Relaxed surfaces of BaCaB4C4 (P2/c)

Miller indices refer to the conventional cell with roughly a = 9.4 Å, b = 5.5 Å, c = 4.8 Å, beta = 90.5°. A slab's termination, or an adsorbate's site, needn't be the most stable one. Unless it was free, the lattice is the bulk crystal's, which may come from another functional.

A (100) slab (16 B, 4 Ba, 16 C and 4 Ca atoms), relaxed in r2SCAN with the first 20 atoms held:
40
Lattice="4.7775 0 0 0 5.421 0 0 0 32.2932" pbc="T T F"
C 2.885 0.681 12.242
C 0.496 4.74 12.242
B 4.46 0.671 12.325
B 2.071 4.75 12.325
B 2.078 2.045 12.5
B 4.466 3.376 12.5
C 0.505 2.025 12.573
C 2.894 3.396 12.573
Ba 3.583 1.406 14.955
Ba 1.194 4.015 14.955
C 1.884 2.025 17.338
C 4.272 3.396 17.338
B 0.311 2.045 17.411
B 2.7 3.376 17.411
B 2.706 0.671 17.586
B 0.317 4.75 17.586
C 4.282 0.681 17.669
C 1.893 4.74 17.669
Ca 1.116 1.137 19.674
Ca 3.504 4.284 19.674
B 0.505 2.048 7.935
B 2.894 3.373 7.935
C 2.08 2.04 7.993
C 4.468 3.381 7.993
B 2.92 0.681 8.078
C 4.477 0.673 8.149
B 0.531 4.74 8.078
C 2.088 4.748 8.149
Ca 1.273 1.139 10.218
Ca 3.662 4.282 10.218
C 2.7 0.679 21.709
C 0.311 4.742 21.709
B 4.272 0.673 21.763
B 1.883 4.748 21.763
B 1.889 2.043 21.941
B 4.278 3.378 21.941
C 0.306 2.031 21.985
C 2.695 3.39 21.985
Ba 3.511 1.463 24.308
Ba 1.122 3.958 24.308
